Relaxed point defects in Lu2IrAl3 (P63/mmc)

Each is one defect in a periodic cell, named by the atoms that it adds and removes. Nearby atoms may have rearranged, and its site needn't be the most stable one. Unless it was free, the lattice is the bulk crystal's, which may come from another functional.

One interstitial He atom (Al6HeIr2Lu4), relaxed in r2SCAN with the lattice free:
13
Lattice="5.4753 0.0055 0 2.7328 -4.7336 0 0 0 -8.6253" pbc="T T T"
Ir 5.355 -0.04 -8.619
Lu 2.643 -1.606 -8.285
Al 4.092 -3.925 -6.465
Al 6.927 -3.81 -6.465
Al 5.608 -1.528 -6.465
He 3.308 -1.221 -6.465
Lu 2.643 -1.606 -4.646
Ir 5.355 -0.04 -4.311
Lu 5.409 -3.165 -3.855
Al 2.663 -3.221 -2.153
Al 1.254 -0.781 -2.153
Al 4.052 -0.793 -2.153
Lu 5.409 -3.165 -0.45
